Relaxed structures from a DFT study of Cu on Ru's site at the prismatic ⟨a⟩ edge dislocation in Ru (P63/mmc)

They can include metastable forms and reference structures, such as a clean host or a free molecule. Learned potentials proposed many of the starting structures, and made any amorphous part.

The defect in the dipole's cell (CuRu647), relaxed in PBEsol with the first 430 atoms held:
648
Lattice="36.5623 0 0 1.2785 27.9945 0 0 0 8.4954" pbc="T T T"
Ru 24.765 1.202 0.001
Ru 27.54 1.221 0.001
Ru 21.99 1.262 0.001
Ru 30.333 1.317 0.001
Ru 19.19 1.385 0.001
Ru 33.139 1.44 0.001
Ru 16.396 1.511 0.001
Ru 13.59 1.647 0.001
Ru 35.95 1.571 0.001
Ru 10.767 1.772 0.001
Ru 26.142 3.534 0.001
Ru 20.654 3.629 0.001
Ru 23.401 3.554 0.001
Ru 28.887 3.576 0.001
Ru 17.89 3.741 0.001
Ru 31.65 3.666 0.001
Ru 34.426 3.784 0.001
Ru 0.657 3.914 0.001
Ru 15.121 3.865 0.001
Ru 12.313 3.998 0.001
Ru 3.474 4.056 0.001
Ru 9.509 4.143 0.001
Ru 6.395 4.243 0.001
Ru 22.066 5.915 0.001
Ru 24.777 5.869 0.001
Ru 27.488 5.876 0.001
Ru 30.207 5.932 0.001
Ru 19.352 6 0.001
Ru 32.933 6.026 0.001
Ru 16.627 6.112 0.001
Ru 35.669 6.143 0.001
Ru 13.882 6.231 0.001
Ru 1.887 6.271 0.001
Ru 4.671 6.44 0
Ru 8.126 6.424 0.002
Ru 11.076 6.373 0.001
Ru 23.445 8.224 0.001
Ru 26.122 8.202 0.002
Ru 28.802 8.229 0.001
Ru 20.774 8.295 0.001
Ru 31.477 8.304 0.001
Ru 18.115 8.397 0.001
Ru 34.137 8.417 0.001
Ru 15.479 8.521 0.001
Ru 36.764 8.554 0.001
Ru 2.775 8.739 0.001
Ru 12.884 8.674 0.001
Ru 5.314 8.927 0
Ru 10.343 8.872 0.001
Ru 7.816 8.973 0
Ru 24.787 10.545 0.002
Ru 27.44 10.544 0.001
Ru 22.142 10.601 0.001
Ru 30.089 10.6 0.002
Ru 19.509 10.702 0.001
Ru 32.725 10.705 0.001
Ru 16.89 10.828 0.001
Ru 35.343 10.842 0.001
Ru 1.378 11.002 0.001
Ru 14.286 10.968 0.001
Ru 11.699 11.111 0
Ru 23.478 12.915 0.002
Ru 26.106 12.871 0.002
Ru 28.738 12.902 0.002
Ru 20.863 13.015 0.002
Ru 31.356 13.002 0.001
Ru 18.256 13.143 0.001
Ru 33.964 13.14 0.001
Ru 15.657 13.281 0.001
Ru 24.801 15.219 0.002
Ru 27.408 15.195 0.002
Ru 22.201 15.318 0.001
Ru 30.01 15.296 0.002
Ru 32.605 15.429 0.001
Ru 19.609 15.453 0.001
Ru 17.01 15.596 0.001
Ru 26.113 17.502 0.002
Ru 23.556 17.621 0.002
Ru 28.656 17.57 0.002
Ru 31.23 17.734 0.002
Ru 20.979 17.776 0.001
Ru 18.384 17.911 0.001
Ru 24.909 19.923 0.001
Ru 22.401 20.035 0.002
Ru 27.337 19.977 0.003
Ru 29.827 19.96 0.001
Ru 19.825 20.2 0.001
Ru 32.367 20.16 0.001
Ru 17.189 20.329 0.001
Ru 24.338 22.386 0.001
Ru 27.632 22.355 0.001
Ru 30.596 22.431 0.001
Ru 21.509 22.469 0.001
Ru 18.721 22.591 0.001
Ru 26.011 24.479 0.002
Ru 28.972 24.601 0.001
Ru 23.066 24.681 0.001
Ru 20.261 24.809 0.001
Ru 31.834 24.757 0.001
Ru 17.467 24.945 0.001
Ru 24.633 26.893 0.001
Ru 27.444 26.863 0.001
Ru 21.782 27.03 0.001
Ru 30.282 26.962 0.001
Ru 33.114 27.098 0.001
Ru 18.981 27.157 0.001
Ru 16.175 27.292 0.001
Ru 26.152 0.435 2.125
Ru 23.372 0.461 2.125
Ru 28.958 0.516 2.125
Ru 20.559 0.578 2.125
Ru 31.766 0.639 2.125
Ru 17.763 0.703 2.125
Ru 14.957 0.839 2.125
Ru 34.579 0.771 2.125
Ru 12.157 0.965 2.125
Ru 22.014 2.82 2.125
Ru 24.768 2.768 2.125
Ru 27.522 2.782 2.125
Ru 19.245 2.928 2.125
Ru 30.288 2.863 2.125
Ru 16.472 3.05 2.125
Ru 33.07 2.978 2.125
Ru 35.86 3.106 2.125
Ru 2.108 3.243 2.125
Ru 13.678 3.187 2.125
Ru 10.872 3.315 2.124
Ru 4.968 3.399 2.125
Ru 7.934 3.515 2.124
Ru 23.413 5.112 2.125
Ru 26.134 5.093 2.125
Ru 28.861 5.13 2.125
Ru 20.689 5.183 2.125
Ru 31.595 5.213 2.125
Ru 17.957 5.288 2.125
Ru 34.339 5.323 2.125
Ru 0.541 5.446 2.125
Ru 15.217 5.404 2.125
Ru 12.43 5.527 2.125
Ru 3.346 5.568 2.125
Ru 6.318 5.638 2.125
Ru 9.603 5.611 2.124
Ru 24.779 7.427 2.125
Ru 27.469 7.432 2.125
Ru 22.092 7.472 2.125
Ru 30.161 7.484 2.125
Ru 19.414 7.556 2.125
Ru 32.845 7.577 2.125
Ru 16.748 7.666 2.125
Ru 35.508 7.695 2.125
Ru 1.57 7.84 2.125
Ru 14.112 7.795 2.125
Ru 4.108 8.04 2.125
Ru 6.596 8.019 2.122
Ru 11.534 7.96 2.124
Ru 9.025 8.075 2.125
Ru 23.453 9.779 2.125
Ru 26.115 9.755 2.125
Ru 28.778 9.782 2.125
Ru 20.803 9.855 2.125
Ru 31.433 9.858 2.125
Ru 18.169 9.961 2.125
Ru 34.069 9.974 2.125
Ru 15.552 10.085 2.125
Ru 36.681 10.11 2.125
Ru 12.957 10.219 2.124
Ru 2.706 10.267 2.124
Ru 10.38 10.374 2.124
Ru 24.786 12.099 2.125
Ru 27.429 12.095 2.126
Ru 22.152 12.162 2.125
Ru 30.068 12.155 2.125
Ru 19.533 12.269 2.125
Ru 32.691 12.267 2.125
Ru 16.926 12.399 2.125
Ru 35.298 12.409 2.125
Ru 14.328 12.541 2.125
Ru 26.103 14.41 2.126
Ru 28.726 14.444 2.126
Ru 23.483 14.462 2.125
Ru 20.877 14.573 2.125
Ru 31.336 14.554 2.125
Ru 18.28 14.714 2.125
Ru 33.936 14.703 2.125
Ru 15.679 14.852 2.125
Ru 27.396 16.73 2.126
Ru 24.816 16.764 2.125
Ru 29.973 16.85 2.126
Ru 22.238 16.884 2.125
Ru 19.65 17.027 2.125
Ru 32.559 16.998 2.125
Ru 17.046 17.167 2.125
Ru 26.119 19.024 2.126
Ru 23.592 19.123 2.125
Ru 28.622 19.073 2.126
Ru 21.052 19.321 2.125
Ru 31.161 19.262 2.125
Ru 18.457 19.474 2.125
Ru 22.864 21.622 2.125
Ru 25.816 21.575 2.124
Ru 29.276 21.558 2.126
Ru 32.054 21.729 2.125
Ru 20.056 21.765 2.125
Ru 17.312 21.883 2.125
Ru 27.551 23.753 2.124
Ru 24.431 23.853 2.125
Ru 30.466 23.945 2.125
Ru 21.627 23.997 2.125
Ru 18.818 24.131 2.125
Ru 26.044 26.086 2.125
Ru 23.173 26.223 2.125
Ru 28.871 26.155 2.125
Ru 20.35 26.348 2.125
Ru 31.738 26.294 2.125
Ru 17.544 26.485 2.125
Ru 24.765 1.202 4.249
Ru 27.54 1.221 4.249
Ru 21.99 1.262 4.249
Ru 30.333 1.317 4.249
Ru 19.19 1.385 4.249
Ru 33.139 1.44 4.249
Ru 16.396 1.511 4.249
Ru 13.59 1.647 4.249
Ru 35.95 1.571 4.249
Ru 10.767 1.772 4.249
Ru 26.142 3.534 4.249
Ru 20.654 3.629 4.249
Ru 23.401 3.554 4.249
Ru 28.887 3.576 4.249
Ru 17.89 3.741 4.249
Ru 31.65 3.666 4.249
Ru 34.426 3.784 4.249
Ru 0.657 3.914 4.249
Ru 15.121 3.864 4.249
Ru 12.313 3.998 4.249
Ru 3.474 4.056 4.248
Ru 9.509 4.143 4.249
Ru 6.395 4.243 4.249
Ru 22.066 5.915 4.249
Ru 24.777 5.869 4.249
Ru 27.488 5.876 4.249
Ru 30.207 5.932 4.249
Ru 19.352 6 4.249
Ru 32.933 6.026 4.249
Ru 16.627 6.112 4.249
Ru 35.669 6.143 4.249
Ru 13.882 6.231 4.248
Ru 1.887 6.271 4.248
Ru 4.671 6.439 4.248
Ru 8.126 6.424 4.25
Ru 11.076 6.373 4.249
Ru 23.445 8.224 4.249
Ru 26.122 8.202 4.249
Ru 28.802 8.229 4.249
Ru 20.774 8.295 4.249
Ru 31.477 8.304 4.249
Ru 18.115 8.397 4.249
Ru 34.137 8.417 4.249
Ru 15.479 8.521 4.249
Ru 36.764 8.554 4.249
Ru 2.775 8.739 4.248
Ru 12.884 8.674 4.248
Ru 5.314 8.927 4.248
Ru 10.343 8.872 4.249
Ru 7.816 8.973 4.247
Ru 24.787 10.545 4.249
Ru 27.44 10.544 4.249
Ru 22.142 10.601 4.249
Ru 30.089 10.6 4.249
Ru 19.509 10.702 4.249
Ru 32.725 10.705 4.249
Ru 16.89 10.828 4.249
Ru 35.343 10.842 4.249
Ru 1.378 11.002 4.248
Ru 14.286 10.968 4.249
Ru 11.699 11.111 4.248
Ru 23.478 12.915 4.249
Ru 26.106 12.871 4.249
Ru 28.738 12.902 4.249
Ru 20.863 13.015 4.249
Ru 31.356 13.002 4.249
Ru 18.256 13.143 4.249
Ru 33.964 13.14 4.249
Ru 15.657 13.281 4.249
Ru 24.801 15.219 4.25
Ru 27.408 15.195 4.249
Ru 22.201 15.318 4.249
Ru 30.01 15.296 4.249
Ru 32.605 15.429 4.249
Ru 19.609 15.453 4.249
Ru 17.01 15.596 4.249
Ru 26.113 17.502 4.25
Ru 23.556 17.621 4.249
Ru 28.656 17.57 4.25
Ru 31.23 17.734 4.249
Ru 20.979 17.776 4.249
Ru 18.384 17.911 4.249
Ru 24.909 19.923 4.249
Ru 22.401 20.035 4.249
Ru 29.827 19.96 4.249
Ru 19.825 20.2 4.249
Ru 32.367 20.16 4.249
Ru 17.189 20.329 4.249
Ru 24.338 22.386 4.249
Ru 27.632 22.355 4.248
Ru 30.596 22.431 4.249
Ru 21.509 22.469 4.249
Ru 18.721 22.591 4.249
Ru 26.011 24.479 4.25
Ru 28.972 24.601 4.249
Ru 23.066 24.681 4.249
Ru 20.261 24.809 4.249
Ru 31.834 24.757 4.249
Ru 17.467 24.945 4.249
Ru 24.633 26.893 4.249
Ru 27.444 26.863 4.249
Ru 21.782 27.03 4.249
Ru 30.282 26.962 4.249
Ru 33.114 27.098 4.249
Ru 18.981 27.157 4.249
Ru 16.175 27.292 4.249
Ru 27.337 19.977 4.251
Ru 26.152 0.435 6.373
Ru 23.372 0.461 6.373
Ru 28.958 0.516 6.373
Ru 20.559 0.578 6.373
Ru 31.766 0.639 6.373
Ru 17.763 0.703 6.373
Ru 14.957 0.839 6.372
Ru 34.579 0.771 6.373
Ru 12.157 0.965 6.373
Ru 22.014 2.82 6.373
Ru 24.768 2.768 6.373
Ru 27.522 2.782 6.373
Ru 19.245 2.928 6.373
Ru 30.288 2.863 6.373
Ru 16.472 3.05 6.373
Ru 33.07 2.978 6.373
Ru 35.86 3.106 6.372
Ru 2.108 3.243 6.372
Ru 13.678 3.187 6.373
Ru 10.872 3.315 6.372
Ru 4.968 3.399 6.372
Ru 7.934 3.515 6.372
Ru 23.413 5.112 6.373
Ru 26.134 5.093 6.373
Ru 28.861 5.13 6.373
Ru 20.689 5.183 6.373
Ru 31.595 5.213 6.373
Ru 17.957 5.288 6.373
Ru 34.339 5.323 6.372
Ru 0.541 5.446 6.372
Ru 15.217 5.404 6.373
Ru 12.43 5.527 6.373
Ru 3.346 5.568 6.373
Ru 6.318 5.638 6.373
Ru 9.602 5.611 6.372
Ru 24.779 7.427 6.373
Ru 27.469 7.432 6.373
Ru 22.092 7.472 6.373
Ru 30.161 7.484 6.373
Ru 19.414 7.556 6.373
Ru 32.845 7.577 6.372
Ru 16.748 7.666 6.373
Ru 35.508 7.695 6.373
Ru 1.57 7.84 6.373
Ru 14.112 7.795 6.372
Ru 4.108 8.04 6.372
Ru 6.596 8.019 6.37
Ru 11.534 7.96 6.372
Ru 9.025 8.075 6.372
Ru 23.453 9.779 6.373
Ru 26.115 9.755 6.373
Ru 28.778 9.782 6.373
Ru 20.803 9.855 6.373
Ru 31.433 9.858 6.373
Ru 18.169 9.961 6.373
Ru 34.069 9.974 6.373
Ru 15.552 10.085 6.372
Ru 36.681 10.11 6.372
Ru 12.957 10.219 6.372
Ru 2.706 10.267 6.372
Ru 10.38 10.374 6.372
Ru 24.786 12.099 6.373
Ru 27.429 12.095 6.373
Ru 22.152 12.162 6.373
Ru 30.068 12.155 6.373
Ru 19.533 12.269 6.373
Ru 32.691 12.267 6.373
Ru 16.926 12.399 6.372
Ru 35.298 12.409 6.372
Ru 14.328 12.541 6.372
Ru 26.103 14.41 6.373
Ru 28.726 14.444 6.373
Ru 23.483 14.462 6.373
Ru 20.877 14.573 6.373
Ru 31.336 14.554 6.373
Ru 18.28 14.714 6.372
Ru 33.936 14.703 6.373
Ru 15.679 14.852 6.372
Ru 27.396 16.73 6.373
Ru 24.816 16.764 6.373
Ru 29.973 16.85 6.373
Ru 22.238 16.884 6.373
Ru 19.65 17.027 6.373
Ru 32.559 16.998 6.373
Ru 17.046 17.167 6.372
Ru 26.119 19.024 6.374
Ru 23.592 19.123 6.373
Ru 28.622 19.073 6.373
Ru 21.052 19.321 6.373
Ru 31.161 19.262 6.373
Ru 18.457 19.474 6.373
Ru 22.864 21.622 6.372
Ru 25.816 21.575 6.371
Ru 29.276 21.558 6.373
Ru 32.054 21.729 6.372
Ru 20.056 21.765 6.373
Ru 17.312 21.883 6.372
Ru 27.551 23.753 6.372
Ru 24.431 23.853 6.372
Ru 30.466 23.945 6.373
Ru 21.627 23.997 6.372
Ru 18.818 24.131 6.372
Ru 26.044 26.086 6.373
Ru 23.173 26.223 6.373
Ru 28.871 26.155 6.373
Ru 20.35 26.348 6.372
Ru 31.738 26.294 6.373
Ru 17.544 26.485 6.372
Ru 2.203 1.706 0.001
Ru 5.069 1.844 0.001
Ru 7.897 1.909 0.001
Ru 3.964 11.15 0
Ru 9.12 11.232 0.001
Ru 6.54 11.268 0
Ru 36.562 13.297 0.001
Ru 2.6 13.445 0.001
Ru 13.059 13.422 0.001
Ru 10.454 13.533 0.001
Ru 5.21 13.553 0.001
Ru 7.835 13.587 0.001
Ru 35.2 15.59 0.001
Ru 1.246 15.731 0.001
Ru 14.403 15.726 0.001
Ru 3.869 15.844 0.002
Ru 11.784 15.832 0.001
Ru 6.507 15.904 0.002
Ru 9.15 15.898 0.001
Ru 33.817 17.889 0.001
Ru 15.768 18.034 0.001
Ru 36.43 18.025 0.002
Ru 2.502 18.139 0.002
Ru 13.133 18.141 0.002
Ru 5.155 18.216 0.002
Ru 7.825 18.242 0.002
Ru 10.484 18.215 0.002
Ru 34.991 20.303 0.002
Ru 1.093 20.421 0.002
Ru 14.524 20.438 0.002
Ru 3.776 20.508 0.003
Ru 11.843 20.523 0.002
Ru 6.467 20.565 0.003
Ru 9.158 20.564 0.002
Ru 33.4 22.553 0.002
Ru 15.981 22.707 0.001
Ru 36.161 22.676 0.002
Ru 2.346 22.784 0.003
Ru 13.25 22.812 0.002
Ru 5.08 22.87 0.003
Ru 7.8 22.906 0.003
Ru 10.522 22.881 0.002
Ru 34.643 24.893 0.002
Ru 37.431 25.021 0.002
Ru 3.652 25.134 0.003
Ru 14.693 25.066 0.002
Ru 6.416 25.215 0.003
Ru 9.169 25.226 0.003
Ru 11.924 25.175 0.002
Ru 35.925 27.228 0.002
Ru 2.174 27.36 0.002
Ru 13.379 27.417 0.002
Ru 4.981 27.482 0.002
Ru 10.567 27.534 0.001
Ru 7.787 27.561 0.002
Ru 0.828 0.901 2.125
Ru 3.658 1.036 2.125
Ru 6.497 1.133 2.125
Ru 9.307 1.101 2.125
Ru 5.28 10.43 2.124
Ru 7.822 10.495 2.124
Ru 1.331 12.571 2.125
Ru 3.926 12.704 2.125
Ru 11.735 12.678 2.125
Ru 6.529 12.803 2.125
Ru 9.136 12.778 2.125
Ru 36.535 14.859 2.125
Ru 2.582 14.998 2.127
Ru 13.072 14.98 2.124
Ru 5.199 15.096 2.123
Ru 7.829 15.126 2.123
Ru 10.455 15.082 2.126
Ru 35.155 17.157 2.125
Ru 1.21 17.293 2.126
Ru 14.428 17.293 2.125
Ru 3.846 17.398 2.126
Ru 11.796 17.393 2.126
Ru 6.496 17.454 2.122
Ru 9.149 17.45 2.125
Ru 33.735 19.445 2.126
Ru 15.822 19.598 2.125
Ru 36.365 19.584 2.128
Ru 2.46 19.692 2.126
Ru 13.16 19.702 2.127
Ru 5.145 19.774 2.112
Ru 7.804 19.8 2.11
Ru 10.491 19.77 2.126
Ru 34.834 21.855 2.126
Ru 1.007 21.972 2.124
Ru 14.585 21.994 2.126
Ru 3.733 22.063 2.123
Ru 6.449 22.109 2.111
Ru 9.157 22.124 2.122
Ru 11.87 22.08 2.124
Ru 33.284 24.085 2.126
Ru 36.076 24.214 2.126
Ru 2.29 24.331 2.124
Ru 16.048 24.254 2.125
Ru 5.051 24.421 2.126
Ru 10.536 24.44 2.124
Ru 13.284 24.365 2.126
Ru 7.796 24.463 2.126
Ru 34.553 26.428 2.125
Ru 14.748 26.61 2.125
Ru 37.364 26.558 2.126
Ru 3.606 26.678 2.128
Ru 11.948 26.732 2.126
Ru 6.399 26.777 2.126
Ru 9.173 26.79 2.128
Ru 2.204 1.704 4.249
Ru 5.069 1.842 4.249
Ru 7.897 1.907 4.249
Ru 3.964 11.151 4.248
Ru 9.12 11.233 4.248
Ru 6.54 11.269 4.248
Ru 36.563 13.298 4.249
Ru 2.599 13.443 4.249
Ru 13.059 13.424 4.248
Ru 10.454 13.532 4.249
Ru 5.209 13.555 4.248
Ru 7.835 13.588 4.248
Ru 35.201 15.591 4.249
Ru 1.246 15.731 4.249
Ru 14.402 15.727 4.249
Ru 11.783 15.833 4.249
Ru 3.878 15.861 4.25
Ru 6.507 15.9 4.249
Ru 9.141 15.914 4.249
Ru 33.818 17.89 4.249
Ru 15.766 18.034 4.249
Ru 36.43 18.024 4.25
Ru 2.503 18.139 4.25
Ru 13.132 18.14 4.249
Ru 5.158 18.21 4.25
Ru 7.821 18.237 4.249
Ru 10.484 18.216 4.249
Ru 34.99 20.304 4.25
Ru 14.525 20.438 4.249
Ru 11.824 20.525 4.25
Ru 33.401 22.553 4.249
Ru 15.979 22.707 4.249
Ru 36.162 22.675 4.25
Ru 13.249 22.81 4.249
Ru 34.644 24.893 4.249
Ru 37.431 25.021 4.25
Ru 14.692 25.066 4.249
Ru 11.924 25.175 4.25
Ru 35.926 27.228 4.249
Ru 2.173 27.359 4.25
Ru 13.377 27.416 4.249
Ru 4.983 27.482 4.25
Ru 10.568 27.533 4.249
Ru 7.785 27.561 4.25
Ru 1.111 20.423 4.25
Ru 3.772 20.512 4.251
Cu 6.469 20.567 4.25
Ru 9.16 20.568 4.25
Ru 2.344 22.786 4.251
Ru 5.072 22.867 4.251
Ru 7.808 22.905 4.251
Ru 10.523 22.883 4.25
Ru 3.663 25.12 4.25
Ru 6.416 25.212 4.25
Ru 9.158 25.211 4.25
Ru 0.828 0.901 6.373
Ru 3.658 1.036 6.373
Ru 6.497 1.133 6.373
Ru 9.307 1.101 6.373
Ru 5.28 10.43 6.371
Ru 7.822 10.495 6.372
Ru 1.331 12.57 6.372
Ru 3.926 12.704 6.372
Ru 11.735 12.678 6.372
Ru 6.529 12.803 6.372
Ru 9.135 12.777 6.371
Ru 36.535 14.859 6.373
Ru 2.582 14.998 6.371
Ru 13.072 14.98 6.373
Ru 5.199 15.096 6.375
Ru 7.83 15.126 6.375
Ru 10.455 15.082 6.371
Ru 35.156 17.157 6.373
Ru 1.21 17.292 6.373
Ru 14.428 17.293 6.373
Ru 3.847 17.397 6.374
Ru 11.796 17.393 6.373
Ru 6.496 17.454 6.377
Ru 9.149 17.45 6.373
Ru 33.735 19.445 6.373
Ru 15.822 19.598 6.373
Ru 36.365 19.583 6.372
Ru 2.461 19.692 6.374
Ru 13.16 19.702 6.371
Ru 5.145 19.773 6.39
Ru 7.804 19.799 6.389
Ru 10.492 19.77 6.374
Ru 34.834 21.855 6.373
Ru 1.007 21.972 6.376
Ru 14.585 21.994 6.373
Ru 3.733 22.062 6.379
Ru 6.45 22.108 6.39
Ru 9.157 22.124 6.379
Ru 11.87 22.08 6.375
Ru 33.284 24.085 6.373
Ru 36.076 24.214 6.374
Ru 2.29 24.331 6.376
Ru 16.048 24.254 6.373
Ru 5.051 24.421 6.374
Ru 10.536 24.44 6.376
Ru 13.284 24.365 6.373
Ru 7.796 24.462 6.375
Ru 34.553 26.428 6.373
Ru 14.748 26.61 6.373
Ru 37.364 26.558 6.373
Ru 3.606 26.678 6.372
Ru 11.948 26.732 6.373
Ru 6.399 26.777 6.374
Ru 9.173 26.79 6.372

The defect in the perfect supercell (CuRu255), relaxed in PBEsol with the first 38 atoms held:
256
Lattice="21.528 0 0 10.764 18.6438 0 0 0 8.4954" pbc="T T T"
Ru 10.762 1.553 0
Ru 10.762 6.214 0
Ru 9.417 8.544 0
Ru 12.108 8.544 0
Ru 16.144 10.874 0
Ru 26.908 10.874 0
Ru 20.181 13.205 0
Ru 22.872 13.205 0
Ru 21.526 15.535 0
Ru 10.766 3.108 2.124
Ru 10.766 7.769 2.124
Ru 6.729 10.1 2.124
Ru 14.802 10.1 2.124
Ru 18.839 12.43 2.124
Ru 21.53 12.43 2.124
Ru 24.221 12.43 2.124
Ru 20.184 14.761 2.124
Ru 22.875 14.761 2.124
Ru 21.53 17.091 2.124
Ru 10.762 1.553 4.248
Ru 10.762 6.214 4.248
Ru 9.417 8.544 4.248
Ru 12.108 8.544 4.248
Ru 16.144 10.874 4.248
Ru 26.908 10.874 4.248
Ru 20.181 13.205 4.248
Ru 22.872 13.205 4.248
Ru 21.526 15.535 4.248
Ru 10.766 3.108 6.372
Ru 10.766 7.769 6.372
Ru 6.729 10.1 6.372
Ru 14.802 10.1 6.372
Ru 18.839 12.43 6.372
Ru 21.53 12.43 6.372
Ru 24.221 12.43 6.372
Ru 20.184 14.761 6.372
Ru 22.875 14.761 6.372
Ru 21.53 17.091 6.372
Ru 2.692 1.554 0.003
Ru 5.359 1.553 0.001
Ru 8.073 1.553 0.001
Ru 13.45 1.553 0.001
Ru 16.164 1.553 0.003
Ru 18.829 1.553 0.003
Cu 21.526 1.553 0.003
Ru 4.033 3.883 0.001
Ru 6.725 3.881 0.001
Ru 9.414 3.883 0.001
Ru 12.109 3.883 0.001
Ru 14.799 3.881 0.001
Ru 17.489 3.882 0.003
Ru 20.178 3.882 0.002
Ru 22.873 3.886 0.003
Ru 5.378 6.215 0.001
Ru 8.07 6.213 0.001
Ru 13.454 6.213 0.001
Ru 16.146 6.214 0.001
Ru 18.844 6.195 0.002
Ru 21.526 6.213 0.002
Ru 24.207 6.196 0.001
Ru 6.724 8.542 0
Ru 14.8 8.543 0.001
Ru 17.489 8.545 0.001
Ru 20.181 8.543 0.001
Ru 22.87 8.543 0.001
Ru 25.563 8.546 0.001
Ru 8.072 10.876 0.001
Ru 10.762 10.876 0.001
Ru 13.452 10.877 0.001
Ru 18.836 10.873 0.001
Ru 21.526 10.873 0.001
Ru 24.216 10.872 0.001
Ru 9.415 13.206 0.001
Ru 12.109 13.207 0.001
Ru 14.799 13.204 0.001
Ru 17.488 13.206 0.001
Ru 25.564 13.206 0
Ru 28.252 13.203 0.001
Ru 10.761 15.536 0.002
Ru 16.143 15.537 0.001
Ru 18.833 15.536 0.001
Ru 24.218 15.536 0.001
Ru 26.908 15.536 0.002
Ru 13.442 15.553 0.002
Ru 29.609 15.553 0.002
Ru 12.106 17.866 0.002
Ru 14.798 17.867 0.002
Ru 17.488 17.866 0.001
Ru 20.178 17.866 0.001
Ru 22.873 17.866 0
Ru 25.562 17.865 0.002
Ru 28.252 17.865 0.001
Ru 30.942 17.861 0.003
Ru 1.338 0.784 2.142
Ru 4.038 0.778 2.126
Ru 6.726 0.781 2.123
Ru 9.42 0.778 2.124
Ru 12.111 0.778 2.124
Ru 14.804 0.78 2.124
Ru 17.492 0.777 2.127
Ru 20.192 0.783 2.142
Ru 2.691 3.108 2.129
Ru 5.382 3.11 2.127
Ru 8.074 3.108 2.124
Ru 13.458 3.108 2.125
Ru 16.149 3.108 2.128
Ru 18.841 3.107 2.132
Ru 21.53 3.098 2.142
Ru 4.038 5.438 2.127
Ru 6.728 5.438 2.124
Ru 9.42 5.439 2.124
Ru 12.111 5.439 2.124
Ru 14.803 5.438 2.125
Ru 17.493 5.437 2.128
Ru 20.184 5.437 2.127
Ru 22.875 5.44 2.126
Ru 5.383 7.769 2.124
Ru 8.075 7.769 2.124
Ru 13.457 7.769 2.124
Ru 16.148 7.769 2.124
Ru 18.838 7.766 2.123
Ru 21.53 7.772 2.125
Ru 24.221 7.766 2.123
Ru 9.421 10.1 2.124
Ru 12.111 10.1 2.124
Ru 17.493 10.099 2.124
Ru 20.184 10.099 2.125
Ru 22.876 10.099 2.125
Ru 25.566 10.1 2.124
Ru 8.075 12.431 2.125
Ru 10.766 12.431 2.125
Ru 13.457 12.431 2.124
Ru 16.147 12.431 2.124
Ru 26.912 12.43 2.124
Ru 9.421 14.762 2.128
Ru 12.11 14.762 2.128
Ru 14.799 14.762 2.123
Ru 17.492 14.761 2.125
Ru 25.567 14.76 2.125
Ru 28.26 14.762 2.124
Ru 10.766 17.094 2.132
Ru 13.455 17.093 2.127
Ru 16.149 17.09 2.125
Ru 18.838 17.092 2.125
Ru 24.221 17.092 2.125
Ru 26.91 17.09 2.126
Ru 29.602 17.092 2.127
Ru 18.834 1.547 4.25
Ru 5.378 1.553 4.249
Ru 8.072 1.552 4.249
Ru 13.451 1.552 4.249
Ru 16.145 1.552 4.25
Ru 4.032 3.882 4.249
Ru 6.726 3.883 4.249
Ru 9.416 3.883 4.248
Ru 12.108 3.883 4.248
Ru 14.798 3.883 4.249
Ru 17.491 3.881 4.25
Ru 5.38 6.214 4.249
Ru 8.071 6.213 4.248
Ru 13.453 6.213 4.248
Ru 16.143 6.214 4.249
Ru 18.836 6.212 4.25
Ru 21.526 6.215 4.249
Ru 24.216 6.212 4.249
Ru 6.725 8.544 4.248
Ru 14.799 8.544 4.248
Ru 17.489 8.545 4.249
Ru 20.18 8.544 4.249
Ru 22.872 8.544 4.249
Ru 25.563 8.545 4.248
Ru 8.071 10.875 4.248
Ru 10.762 10.875 4.248
Ru 13.453 10.875 4.248
Ru 18.835 10.874 4.248
Ru 21.526 10.874 4.248
Ru 24.217 10.874 4.248
Ru 9.416 13.205 4.249
Ru 12.108 13.205 4.249
Ru 14.799 13.204 4.249
Ru 17.489 13.205 4.248
Ru 25.563 13.205 4.248
Ru 28.252 13.204 4.249
Ru 10.761 15.538 4.25
Ru 13.452 15.538 4.25
Ru 16.144 15.535 4.249
Ru 18.834 15.536 4.248
Ru 24.217 15.536 4.248
Ru 26.908 15.534 4.249
Ru 29.6 15.537 4.25
Ru 14.799 17.866 4.249
Ru 17.489 17.867 4.249
Ru 20.18 17.866 4.248
Ru 22.871 17.866 4.248
Ru 25.562 17.866 4.249
Ru 28.251 17.865 4.25
Ru 2.69 1.549 4.25
Ru 21.526 1.553 4.251
Ru 20.184 3.886 4.25
Ru 22.868 3.887 4.25
Ru 12.111 17.869 4.251
Ru 30.939 17.868 4.25
Ru 1.338 0.784 6.358
Ru 4.039 0.778 6.372
Ru 6.727 0.78 6.374
Ru 9.42 0.778 6.372
Ru 12.111 0.778 6.372
Ru 14.805 0.78 6.375
Ru 17.493 0.777 6.374
Ru 20.192 0.783 6.362
Ru 2.691 3.108 6.369
Ru 5.383 3.109 6.371
Ru 8.074 3.108 6.372
Ru 13.457 3.108 6.373
Ru 16.149 3.108 6.371
Ru 18.84 3.107 6.37
Ru 21.53 3.099 6.358
Ru 4.038 5.438 6.371
Ru 6.729 5.439 6.373
Ru 9.42 5.439 6.372
Ru 12.112 5.439 6.372
Ru 14.803 5.438 6.373
Ru 17.493 5.437 6.371
Ru 20.185 5.438 6.374
Ru 22.875 5.441 6.372
Ru 5.383 7.769 6.372
Ru 8.075 7.769 6.372
Ru 13.457 7.769 6.372
Ru 16.148 7.769 6.373
Ru 18.838 7.766 6.375
Ru 21.53 7.771 6.373
Ru 24.221 7.766 6.374
Ru 9.421 10.1 6.372
Ru 12.111 10.101 6.372
Ru 17.493 10.099 6.372
Ru 20.183 10.099 6.372
Ru 22.876 10.099 6.372
Ru 25.566 10.099 6.372
Ru 8.075 12.431 6.373
Ru 10.766 12.432 6.373
Ru 13.457 12.431 6.373
Ru 16.147 12.431 6.372
Ru 26.912 12.431 6.372
Ru 9.421 14.762 6.371
Ru 12.11 14.762 6.371
Ru 14.799 14.762 6.375
Ru 17.492 14.76 6.372
Ru 25.567 14.761 6.372
Ru 28.26 14.762 6.375
Ru 10.765 17.094 6.369
Ru 13.456 17.093 6.374
Ru 16.149 17.091 6.373
Ru 18.838 17.092 6.372
Ru 24.221 17.092 6.372
Ru 26.909 17.09 6.374
Ru 29.602 17.092 6.373
